Relaxed structures: amorphous SiO2/HfO2 with an oxide layer of 75% Pr and 25% Ta

Each slab has the added oxide between SiO2 below and HfO2 above. Learned potentials melted, quenched and relaxed it. DFT then relaxed only its middle, for up to 12 steps.

A slab (Hf24O110Pr6Si24Ta2), relaxed in r2SCAN:
166
Lattice="10.5 0 0 0 10.5 0 0 0 29" pbc="T T F"
O 4.976 3.59 5.116
O 7.311 4.863 5.167
O 5.118 6.359 5.176
O 6.064 8.851 5.228
O 5.819 0.955 5.317
O 8.28 0.032 5.448
O 8.697 2.614 5.422
O 0.345 1.408 5.494
O 3.318 1.573 5.594
Si 5.746 4.946 5.632
O 3.46 8.271 5.831
Si 4.845 2.131 5.867
O 9.864 5.05 5.925
Si 5.002 7.804 5.905
Si 6.719 10.214 5.853
Si 9.296 1.217 5.998
Si 8.514 4.124 5.979
Si 1.825 1.175 6.172
O 1.703 10.051 6.177
O 1.164 7.209 6.383
Si 2.095 8.552 6.657
Si 0.31 5.913 6.957
O 5.679 4.941 7.265
O 5.481 2.404 7.378
O 1.847 2.175 7.46
O 7.958 3.794 7.476
O 5.318 7.782 7.505
O 6.62 9.999 7.49
O 9.252 0.925 7.627
O 1.253 4.799 7.689
Si 6.4 3.652 7.949
O 9.771 6.56 7.982
O 2.117 8.838 8.256
Si 1.799 3.466 8.438
Si 5.643 9.071 8.439
O 8.858 8.914 8.656
O 4.357 10.012 8.757
Si 8.936 0.038 8.973
O 3.29 3.862 9.033
Si 9.087 7.378 9.211
Si 2.963 9.558 9.415
O 6.02 3.538 9.53
O 0.87 2.841 9.641
O 7.678 6.663 9.688
O 6.429 8.798 9.802
O 2.24 0.416 9.88
O 7.597 0.532 9.857
O 5.073 5.8 9.9
O 10.138 0.508 9.977
Si 4.546 4.253 10.031
Si 0.996 1.331 10.336
O 10.189 7.359 10.385
O 3.412 8.495 10.547
Si 6.398 6.309 10.72
Si 6.8 9.993 10.886
O 4.141 3.918 11.543
Pr 8.74 3.458 11.594
O 5.31 10.084 11.587
O 7.046 5.2 11.706
O 5.615 7.407 11.773
Si 4.482 8.649 11.783
O 1.144 1.697 11.884
Si 10.218 6.845 11.939
O 10.291 5.172 11.974
O 7.831 9.803 12.089
O 1.128 7.321 12.633
O 8.87 7.268 12.653
O 0.924 9.851 12.934
O 3.47 8.777 13.043
Si 0.563 0.923 13.249
O 9.573 1.546 13.277
Si 1.813 8.577 13.447
Ta 3.709 3.752 13.482
O 1.897 4.427 13.502
O 4.143 2.005 13.628
O 8.765 4.043 13.679
Si 7.522 9.851 13.723
Pr 7.154 6.489 13.878
Ta 0.051 4.689 14.122
O 5.109 4.898 14.126
O 6.325 8.787 14.063
O 6.94 0.818 14.155
O 1.463 1.242 14.557
O 8.771 9.475 14.672
O 1.955 8.345 15.003
Pr 4.853 0.157 15.072
O 9.858 6.099 15.091
Pr 8.186 2.453 15.434
O 0.189 3.433 15.449
O 3.355 3.649 15.54
O 7.312 4.909 15.688
Hf 2.037 2.238 16.145
Hf 5.283 4.418 16.188
O 5.901 2.526 16.403
Hf 8.488 9.346 16.643
O 3.502 1.072 16.704
O 7.54 7.438 16.849
O 9.007 0.821 17.031
Hf 8.761 5.752 16.955
Pr 2.09 7.282 17.013
O 6.404 9.951 16.972
O 3.976 5.641 17.216
O 10.139 8.471 17.317
O 0.315 5.664 17.441
O 8.78 3.623 17.665
O 4.215 8.489 17.802
O 0.963 2.005 17.867
O 6.161 4.864 18.041
Hf 6.233 8.535 18.445
Pr 5.191 1.549 18.559
Hf 9.424 1.832 18.671
O 8.158 9.171 18.845
O 3.267 3.226 18.94
O 1.682 8.675 18.877
O 8.656 5.74 18.985
Hf 4.2 5.218 19.21
O 7.559 2.155 19.28
Hf 7.414 4.177 19.348
Hf 0.39 5.342 19.346
O 2.312 5.886 19.279
Hf 10.137 8.885 19.297
O 3.061 0.427 19.464
Hf 1.94 1.98 19.637
Hf 3.478 8.996 19.566
O 5.462 9.974 19.724
O 0.034 0.351 19.84
O 5.162 7.063 19.841
O 0.21 3.359 19.954
O 5.508 3.69 20.058
O 0.002 7.113 20.093
O 3.963 1.785 21.633
O 9.214 1.781 21.632
O 3.965 5.278 21.628
O 9.213 5.283 21.628
O 3.963 8.794 21.625
O 9.211 8.793 21.624
O 1.238 1.783 21.831
O 6.488 1.78 21.822
O 1.235 5.28 21.825
O 6.487 5.276 21.829
O 1.236 8.784 21.822
O 6.485 8.779 21.825
Hf 0.12 0.033 22.116
Hf 5.37 0.03 22.114
Hf 0.122 3.529 22.12
Hf 5.37 3.526 22.119
Hf 0.123 7.033 22.112
Hf 5.375 7.028 22.115
Hf 2.706 1.781 23.219
Hf 7.953 1.777 23.214
Hf 2.708 5.28 23.21
Hf 7.958 5.277 23.213
Hf 2.707 8.785 23.209
Hf 7.958 8.781 23.21
O 1.554 0.03 23.643
O 3.996 0.033 23.587
O 6.802 0.03 23.64
O 9.245 0.029 23.589
O 1.557 3.534 23.645
O 3.998 3.532 23.591
O 6.806 3.525 23.644
O 9.245 3.532 23.588
O 1.561 7.032 23.634
O 3.999 7.034 23.581
O 6.811 7.028 23.64
O 9.25 7.034 23.581

A slab (Hf24O110Pr6Si24Ta2), relaxed in r2SCAN:
166
Lattice="10.5 0 0 0 10.5 0 0 0 31" pbc="T T F"
O 4.485 0.013 5.476
O 4.401 7.62 5.538
O 4.502 2.638 6.022
O 2.312 8.982 6.116
Si 3.951 9.093 6.074
O 3.802 5.15 6.218
Si 5.057 1.201 6.473
O 6.688 1.162 6.638
O 2.048 3.235 6.85
Si 4.222 6.594 6.819
Si 3.596 3.694 6.866
O 0.42 6.954 7.252
Si 1.615 8.083 7.325
O 8.996 0.065 7.524
O 10.227 4.294 7.475
O 4.698 9.013 7.538
O 5.656 6.439 7.561
O 2.917 7.122 7.734
O 8.428 6.353 7.751
Si 7.608 0.792 7.954
O 4.47 0.941 7.99
Si 0.862 3.185 7.95
Si 9.959 5.845 7.992
O 0.477 1.61 8.133
O 0.916 9.347 8.126
Si 10.395 0.1 8.387
O 4.059 3.789 8.414
Si 6.963 6.134 8.453
O 6.933 4.547 8.744
Si 5.059 10.08 8.686
O 8.03 2.126 8.825
O 6.671 10.283 8.853
O 1.39 3.783 9.377
O 10.022 5.67 9.587
Si 7.23 3.291 9.664
O 6.901 6.967 9.836
Si 4.287 3.287 9.952
O 10.182 10.451 10.011
O 5.8 2.679 10.063
O 4.292 9.908 10.078
Si 0.645 4.814 10.343
O 3.389 2.016 10.447
O 9.187 8.118 10.384
O 1.701 5.901 10.786
O 7.965 3.756 11.038
O 4.165 4.523 11.025
Si 3.83 0.554 11.144
Si 7.826 7.505 11.077
Si 10.193 9.186 11.063
O 1.216 8.479 11.243
O 0.038 4.025 11.575
Si 1.686 7.049 11.901
O 7.097 8.722 11.884
O 2.575 0.185 12.061
Si 9.123 3.554 12.146
O 5.026 0.971 12.152
O 8.187 6.447 12.237
O 3.268 6.863 12.327
O 9.114 1.946 12.406
Si 3.696 5.255 12.425
Pr 7.249 0.377 12.596
O 9.75 9.585 12.566
O 2.599 4.344 13.177
O 0.797 6.947 13.237
O 4.998 5.317 13.448
Pr 3.122 2.07 13.513
O 9.307 3.939 13.762
Pr 1.431 9.444 13.812
O 0.879 1.212 13.888
Pr 7.812 7.699 14.129
Ta 9.795 2.066 14.356
O 6.238 9.762 14.402
O 3.557 10.308 14.64
O 5.209 1.846 14.712
O 8.423 1.025 14.785
Si 5.076 0.192 14.994
Si 4.923 5.511 15.045
Pr 0.496 5.647 15.164
O 5.733 6.968 15.346
O 8.796 6.087 15.595
O 3.441 5.696 15.704
O 5.695 4.317 15.818
O 1.471 7.825 15.76
O 9.08 8.951 15.772
O 0.304 2.732 15.951
O 2.926 2.372 16.11
O 1.364 0.243 16.524
O 5.332 0.489 16.631
Si 1.487 1.867 16.723
Hf 4.909 2.57 16.7
Si 5.422 7.72 16.81
O 4.12 8.682 16.938
O 6.678 8.672 17.216
Hf 1.854 8.92 17.276
Pr 7.608 5.152 17.388
Ta 8.673 9.258 17.497
O 1.399 4.89 17.583
Hf 3.194 5.703 17.692
O 8.858 0.553 17.843
O 5.226 6.43 17.751
O 6.553 2.923 18.036
O 9.072 3.412 18.061
O 4.09 3.993 18.128
O 10.475 8.667 18.127
O 1.419 2.185 18.346
Hf 4.979 10.098 18.398
O 9.582 5.851 18.465
O 4.404 1.582 18.724
O 2.456 7.375 18.697
O 2.862 10.066 18.88
Hf 0.202 4.095 19.04
Hf 8.141 1.992 19.102
O 6.71 0.219 19.271
O 8.238 8.265 19.276
Hf 5.343 3.547 19.701
O 6.554 5.213 19.713
Hf 10.044 7.313 19.695
O 4.973 8.379 19.668
Hf 2.673 1.478 19.887
O 9.678 2.549 20.368
Hf 2.992 8.594 20.399
O 0.296 5.488 20.567
O 6.787 2.449 20.721
O 1.735 3.21 20.718
O 4.169 4.982 20.726
Hf 7.408 9.624 20.744
Hf 5.517 6.553 20.791
O 1.038 8.297 20.84
O 9.21 10.125 21.017
O 4.22 2.389 21.175
O 1.456 0.605 21.252
O 3.798 10.275 21.325
O 6.674 8.056 21.642
O 9.312 7.32 21.67
O 3.746 7.418 21.884
Hf 0.291 2.112 22.012
Hf 3.1 3.867 22.25
O 6.351 5.849 22.546
Hf 10.436 9.15 22.459
Hf 5.827 2.1 22.576
Hf 0.071 5.695 22.567
O 6.623 0.049 22.676
O 2.078 5.42 22.82
Hf 2.982 0.329 23.055
O 10.171 3.753 23.102
Hf 7.844 7.372 23.137
O 10.13 0.585 23.198
O 2.229 2.257 23.228
O 4.863 3.88 23.33
O 7.651 2.46 23.393
O 1.696 9.384 23.359
O 0.61 7.295 23.607
Hf 2.701 7.452 23.611
O 8.907 5.794 23.843
O 8.786 9.051 23.754
O 4.698 1.071 23.879
Hf 8.419 0.709 24.314
O 3.818 9.185 24.311
Hf 5.737 9.636 24.293
Hf 5.505 5.594 24.353
Hf 8.544 3.836 24.528
O 6.303 7.664 24.463
O 3.751 6.325 24.855
O 6.889 4.595 25.327
O 9.142 2.181 25.432
O 6.977 0.017 25.483

A slab (Hf24O110Pr6Si24Ta2), relaxed in r2SCAN:
166
Lattice="10.5 0 0 0 10.5 0 0 0 30" pbc="T T F"
O 0.985 2.749 5.417
O 1.237 5.369 5.544
O 4.037 5.784 5.615
O 2.121 0.061 5.791
O 10.129 0.573 5.792
O 2.299 7.861 5.769
O 9.185 4.072 6
Si 1.067 1.28 6.126
Si 0.334 4.105 6.114
O 6.572 4.59 6.103
Si 2.515 6.272 6.092
O 8.583 8.67 6.096
O 7.373 2.01 6.179
O 6.233 7.219 6.163
Si 5.492 5.781 6.429
Si 7.741 3.559 6.631
O 6.373 9.893 6.636
Si 1.964 9.177 6.666
Si 9.562 9.841 6.705
Si 7.108 8.425 6.795
Si 7.122 0.737 7.194
O 0.416 9.106 7.216
O 8.574 0.166 7.721
O 1.441 1.63 7.695
O 0.587 4.054 7.715
O 2.531 6.176 7.71
O 5.068 5.57 7.989
O 2.905 9.26 7.992
O 7.752 3.458 8.286
O 3.155 3.699 8.26
Si 1.657 3.068 8.432
O 7.347 8.009 8.355
O 6.284 1.317 8.451
Si 3.575 5.255 8.544
Si 7.122 2.42 9.378
Si 2.289 8.862 9.524
O 0.756 8.318 9.736
Si 7.292 8.408 9.89
O 1.272 3.27 10.006
O 3.842 5.279 10.107
O 3.163 7.669 10.219
O 6.379 9.727 10.218
O 8.356 1.968 10.414
O 8.745 8.652 10.497
O 2.406 10.133 10.525
O 6.49 7.176 10.58
O 6.201 2.819 10.694
Si 10.246 8.387 11.051
Si 3.3 6.357 11.154
Si 1.806 3.733 11.474
O 3.228 2.937 11.57
Si 7.393 2.227 11.75
Si 5.963 10.202 11.702
O 4.564 0.497 11.807
O 2.07 5.431 11.75
O 0.224 9.723 11.9
O 10.269 7.104 11.994
Si 5.956 7.184 12.083
Si 1.827 9.944 12.067
O 4.433 6.644 12.288
O 7.029 0.718 12.355
Si 3.652 1.673 12.463
O 5.856 8.79 12.569
O 0.775 3.51 12.674
O 2.221 0.871 12.831
O 6.977 6.253 12.9
O 2.486 8.748 12.89
O 7.602 3.07 13.079
Pr 0.248 5.602 13.58
O 4.189 2.195 13.871
Si 6.951 6.085 14.513
Pr 4.128 8.817 14.511
Pr 6.316 2.523 14.948
O 8.563 5.851 14.878
O 6.08 7.404 14.972
Pr 2.006 2.037 15.127
O 1.775 4.354 15.197
O 5.975 4.973 15.19
O 5.474 0.245 15.436
O 3.439 6.687 15.599
O 2.745 10.256 15.857
O 0.368 6.694 16.072
O 0.112 1 16.261
Hf 2.043 5.592 16.634
Ta 5.181 6.506 16.642
O 7.817 1.548 16.689
O 3.766 2.283 16.78
Ta 9.046 5.655 16.842
O 4.605 8.396 16.945
Hf 4.413 0.377 17.024
O 7.912 4.112 16.96
O 7.245 6.578 17.003
Si 9.234 0.905 17.079
O 10.445 4.388 17.281
O 4.25 4.994 17.345
Pr 1.004 9.167 17.318
O 9.154 9.844 17.574
O 9.405 6.814 18.403
O 2.842 10.125 18.422
O 9.448 1.771 18.542
O 5.618 1.851 18.462
O 2.094 4.643 18.498
O 2.343 7.343 18.499
Pr 7.496 8.4 18.508
Hf 7.51 2.974 18.558
O 5.588 9.858 18.632
Hf 3.993 3.337 18.712
O 5.431 6.983 18.693
O 2.166 2.207 18.899
Hf 0.465 3.392 19.058
Hf 3.998 8.524 19.075
O 6.076 4.213 19.238
O 8.899 4.186 19.505
O 0.533 10.083 19.736
Hf 5.761 0.649 20.225
Hf 2.287 0.657 20.193
Hf 2.185 6.022 20.154
Hf 9.35 0.548 20.284
O 3.832 4.741 20.294
Hf 5.577 5.787 20.294
Hf 9.412 5.976 20.288
O 7.672 9.956 20.266
O 7.498 1.975 20.546
O 0.614 4.737 20.507
O 4.101 2.003 20.597
O 7.503 6.863 20.568
O 4.001 9.933 20.611
O 0.415 1.979 20.739
O 0.505 7.217 20.728
O 3.95 7.232 20.72
O 2.25 0.805 22.347
O 5.759 0.809 22.345
O 9.26 0.808 22.341
O 2.248 6.057 22.349
O 5.757 6.062 22.345
O 9.255 6.062 22.352
O 2.253 3.33 22.547
O 5.755 3.333 22.537
O 9.254 3.336 22.539
O 2.263 8.582 22.544
O 5.762 8.585 22.536
O 9.265 8.583 22.544
Hf 0.502 2.215 22.83
Hf 4.005 2.218 22.832
Hf 7.507 2.218 22.826
Hf 0.512 7.466 22.837
Hf 4.012 7.469 22.831
Hf 7.511 7.469 22.831
Hf 2.254 4.801 23.932
Hf 5.757 4.803 23.926
Hf 9.254 4.802 23.932
Hf 2.263 10.051 23.933
Hf 5.764 10.051 23.927
Hf 9.265 10.054 23.928
O 0.506 0.84 24.302
O 4.008 0.842 24.301
O 7.516 0.842 24.296
O 0.506 6.09 24.309
O 4.004 6.093 24.299
O 7.503 6.094 24.304
O 0.5 3.649 24.359
O 4.008 3.653 24.357
O 7.503 3.652 24.355
O 0.516 8.898 24.364
O 4.018 8.901 24.359
O 7.511 8.902 24.357

A slab (Hf24O110Pr6Si24Ta2), relaxed in r2SCAN:
166
Lattice="10.5 0 0 0 10.5 0 0 0 30" pbc="T T F"
O 5.09 1.649 5.502
O 2.459 2.173 5.518
O 3.092 10.142 5.485
O 7.808 2.2 5.767
O 2.63 7.328 5.792
Si 3.602 1.123 5.988
O 6.095 4.151 6.029
O 10.441 2.784 6.082
O 9.418 0.23 6.246
Si 6.279 2.517 6.219
O 2.141 4.635 6.176
O 0.182 6.115 6.238
Si 3.26 8.761 6.335
Si 1.507 3.139 6.415
Si 9.194 1.832 6.544
Si 1.749 6.162 6.568
O 4.846 8.746 6.559
O 8.343 5.433 6.675
O 9.32 8.074 6.802
Si 6.777 5.261 7.019
O 6.265 6.781 6.974
O 7.219 9.412 7.097
Si 9.443 6.507 7.174
Si 8.832 9.543 7.198
Si 6.088 8.315 7.465
O 3.617 1.126 7.618
O 6.202 2.205 7.818
O 2.619 8.9 7.813
O 1.699 2.822 8.009
O 8.988 1.961 8.168
O 1.749 6.509 8.175
O 6.53 4.688 8.519
Si 3.077 2.262 8.646
O 4.138 3.494 8.746
O 9.324 9.931 8.697
O 9.465 6.393 8.805
Si 5.746 3.326 8.896
Si 2.61 7.685 8.887
O 5.972 8.357 9.097
O 3.969 6.852 9.201
Si 8.602 0.787 9.324
O 7.082 0.389 9.657
Si 5.221 7.294 10.149
O 2.947 1.869 10.249
O 2.077 8.402 10.212
O 6.189 2.836 10.336
Si 9.56 6.297 10.398
O 5.954 5.965 10.668
O 9.225 1.232 10.775
O 0.551 5.792 10.829
Pr 5.343 10.394 10.944
O 8.462 5.301 11.044
O 9.236 7.782 10.962
O 4.9 8.287 11.339
Si 2.978 2.666 11.736
O 2.555 4.26 11.7
Si 7.062 5.627 11.832
Si 2.116 8.591 11.829
Si 6.142 2.796 11.934
Si 1.586 5.558 12.05
O 4.566 2.439 12.215
O 0.611 9.081 12.223
Si 8.643 0.972 12.279
O 6.979 1.43 12.332
Si 9.6 8.534 12.342
O 3.054 9.833 12.301
O 2.337 7.004 12.374
O 6.633 4.177 12.541
O 8.611 9.832 12.555
O 2.151 1.859 12.833
O 7.127 6.759 12.9
O 9.396 1.809 13.37
O 0.746 5.245 13.409
O 9.579 7.452 13.564
Ta 2.705 0.407 14.139
Si 10.365 6.268 14.4
O 4.615 7.568 14.595
O 4.468 0.309 14.731
O 1.951 9.305 14.665
Pr 6.721 7.178 15.083
Pr 10.319 2.769 15.167
O 9.464 5.235 15.223
O 0.846 7.077 15.34
Hf 2.926 7.317 15.423
O 1.903 1.426 15.516
O 7.088 1.571 15.968
O 6.641 5.03 16.032
O 9.794 0.853 16.403
O 3.081 5.619 16.428
O 6.577 9.155 16.354
Hf 5.554 0.272 16.471
Ta 6.489 3.293 16.621
Pr 0.355 9.232 16.552
O 4.801 2.431 16.703
O 8.851 7.921 16.687
O 8.72 3.276 16.902
O 2.759 8.45 16.989
Pr 8.828 5.679 17.563
Hf 8.597 1.427 17.843
Pr 2.936 2.002 18.136
O 4.317 10.384 18.078
O 1.288 3.769 18.176
O 6.547 7.109 18.246
Hf 7.751 8.746 18.203
O 6.881 0.279 18.306
Hf 2.603 5.452 18.295
O 0.954 6.8 18.26
O 6.779 3.332 18.449
O 1.568 10.469 18.433
O 9.378 10.064 18.663
O 3.987 4.135 18.947
Hf 2.947 8.903 18.91
O 3.712 6.949 19.14
O 8.982 7.542 19.321
O 9.688 1.975 19.458
O 9.567 5.047 19.706
Hf 0.306 0.217 19.967
Hf 5.576 0.189 19.983
O 4.326 1.761 19.97
Hf 0.359 3.592 19.982
Hf 0.105 6.865 20.044
Hf 5.562 7.175 19.977
Hf 5.533 3.457 20.062
O 6.826 8.851 20.33
O 4.334 9.052 20.304
O 1.311 8.776 20.378
O 1.515 1.823 20.452
O 1.571 5.282 20.472
O 6.331 5.341 20.498
O 6.78 1.807 20.574
O 0.318 0.076 22.128
O 5.567 0.071 22.14
O 0.313 3.571 22.128
O 5.563 3.566 22.142
O 0.315 7.073 22.13
O 5.564 7.062 22.141
O 2.847 0.07 22.324
O 8.095 0.069 22.333
O 2.843 3.575 22.326
O 8.09 3.566 22.341
O 2.844 7.073 22.326
O 8.093 7.068 22.337
Hf 1.729 1.822 22.607
Hf 6.978 1.816 22.628
Hf 1.728 5.323 22.61
Hf 6.978 5.317 22.628
Hf 1.73 8.823 22.61
Hf 6.982 8.818 22.624
Hf 4.313 0.069 23.721
Hf 9.57 0.07 23.719
Hf 4.311 3.57 23.722
Hf 9.57 3.567 23.72
Hf 4.312 7.069 23.722
Hf 9.568 7.069 23.72
O 0.366 1.822 24.085
O 3.166 1.821 24.137
O 5.608 1.816 24.101
O 0.364 5.32 24.086
O 3.166 5.323 24.141
O 5.609 5.314 24.101
O 8.424 5.32 24.15
O 0.364 8.824 24.085
O 3.165 8.821 24.144
O 5.608 8.819 24.091
O 8.422 8.82 24.15
O 8.423 1.816 24.153

A slab (Hf24O110Pr6Si24Ta2), relaxed in r2SCAN:
166
Lattice="10.5 0 0 0 10.5 0 0 0 30" pbc="T T F"
O 4.387 8.602 5.483
O 2.157 7.042 5.623
O 7.006 9.18 5.648
O 1.742 9.541 5.701
O 4.971 0.527 5.893
O 9.665 8.575 5.91
Si 2.89 8.423 6.058
Si 5.517 9.542 6.199
O 5.868 2.868 6.337
O 10.315 5.756 6.303
O 10.125 0.453 6.43
O 2.182 4.626 6.362
O 7.888 6.806 6.406
O 8.047 4.34 6.507
Si 8.16 8.385 6.481
Si 0.329 9.527 6.52
O 3.144 2.26 6.646
Si 1.388 6 6.6
Si 4.702 1.822 6.804
O 0.4 2.81 6.821
Si 8.85 5.644 6.971
Si 1.938 3.24 7.125
Si 7.188 3.207 7.229
Si 9.874 1.693 7.402
O 8.286 2.009 7.385
O 3.113 8.473 7.675
O 5.635 9.435 7.813
O 1.496 6.551 8.132
O 8.072 8.752 8.076
O 0.643 9.047 8.058
O 4.987 1.571 8.397
O 8.966 5.626 8.595
Si 1.843 8.073 8.599
O 1.97 3.516 8.71
O 6.578 3.609 8.699
O 10.328 1.296 8.887
Si 6.776 9.222 8.94
Si 5.429 2.766 9.388
O 4.347 3.923 9.57
O 7.068 0.024 9.78
O 5.951 8.118 9.812
Si 2.799 3.762 10.056
O 2.26 8.307 10.13
Si 8.995 5.875 10.209
Si 10.06 1.421 10.492
O 2.485 5.28 10.619
O 0.005 6.313 10.69
O 7.987 7.041 10.716
O 5.901 2.127 10.827
O 8.518 1.755 10.859
O 8.539 4.53 11.006
Si 6.377 7.116 11.028
Si 7.118 1.004 11.051
O 0.402 2.577 11.245
O 5.642 5.738 11.241
O 10.463 10.487 11.168
O 2.975 2.769 11.282
Si 1.31 5.879 11.535
Pr 3.423 8.845 11.922
Pr 4.734 3.946 12.342
O 5.837 8.039 12.293
O 6.891 0.207 12.4
Si 8.28 4.318 12.612
O 0.94 4.779 12.642
O 1.959 7.028 12.56
Si 10.462 10.061 12.727
Si 0.457 3.211 12.769
O 9.757 8.649 13.13
O 9.418 3.373 13.23
O 6.899 3.704 13.161
O 8.461 5.831 13.216
O 1.5 9.65 13.211
O 9.666 0.712 13.556
Hf 6.677 9.201 13.746
O 1.336 2.565 13.909
Hf 0.812 7.782 14.099
O 4.876 9.613 14.318
O 4.402 3.644 14.571
Si 8.426 6.339 14.745
O 7.519 7.686 14.875
Si 8.95 0.718 15.03
O 7.587 10.345 15.124
O 9.928 6.885 15.186
O 2.938 0.675 15.469
Pr 6.455 3.633 15.632
O 8.579 2.131 15.703
Pr 2.483 3.264 15.696
O 7.983 5.284 15.831
O 1.715 8.331 15.791
O 10.011 10.338 15.947
Hf 4.623 10.384 16.209
O 1.99 5.481 16.385
Hf 1.498 10.339 16.539
O 5.176 5.726 16.655
O 5.603 8.707 16.933
O 5.382 1.564 16.953
Pr 8.815 8.32 17.059
O 1.173 1.747 17.262
Hf 1.726 6.939 17.543
O 3.224 9.996 17.678
Ta 5.337 7.056 17.814
Pr 8.802 2.02 18.015
O 6.772 3.396 18.059
O 0.571 9.114 18.078
O 10.379 6.575 18.282
O 8.077 10.123 18.251
O 3.586 7.642 18.408
O 7.207 7.207 18.507
O 3.593 3.077 18.569
Ta 5.537 2.253 18.868
O 10.384 3.587 18.874
Hf 1.454 2.129 19.184
O 2.123 5.766 19.303
O 5.107 0.344 19.425
O 10.247 1.075 19.64
O 5.287 5.839 19.616
Hf 3.564 9.45 19.637
O 7.2 1.557 19.757
Hf 0.151 5.253 19.787
O 2.165 0.428 19.895
Hf 7.048 10.068 19.913
Hf 3.636 4.598 19.962
Hf 0.239 9.692 19.963
O 8.76 5.612 20.318
Hf 7.066 6.484 20.343
O 5.605 8.519 20.43
O 5.221 3.299 20.501
O 1.879 8.537 20.513
O 8.832 8.823 20.494
O 1.904 3.56 20.567
O 0.137 4.733 22.127
O 3.637 4.734 22.129
O 7.139 4.73 22.128
O 0.145 9.984 22.123
O 3.644 9.979 22.124
O 7.139 9.983 22.126
O 0.138 2.208 22.321
O 3.641 2.206 22.314
O 7.136 2.205 22.319
O 0.135 7.457 22.322
O 3.638 7.454 22.325
O 7.142 7.452 22.316
Hf 1.889 3.323 22.607
Hf 5.387 3.325 22.609
Hf 8.887 3.323 22.609
Hf 1.888 8.57 22.607
Hf 5.391 8.571 22.608
Hf 8.888 8.573 22.607
Hf 0.14 0.735 23.707
Hf 3.641 0.735 23.706
Hf 7.137 0.737 23.71
Hf 0.134 5.985 23.712
Hf 3.635 5.985 23.714
Hf 7.139 5.987 23.711
O 1.892 1.881 24.131
O 5.386 1.886 24.137
O 8.886 1.886 24.136
O 1.886 4.689 24.083
O 5.385 4.693 24.084
O 8.886 4.693 24.083
O 1.882 7.131 24.137
O 5.391 7.134 24.135
O 8.884 7.137 24.142
O 1.893 9.939 24.078
O 5.392 9.942 24.08
O 8.892 9.946 24.075
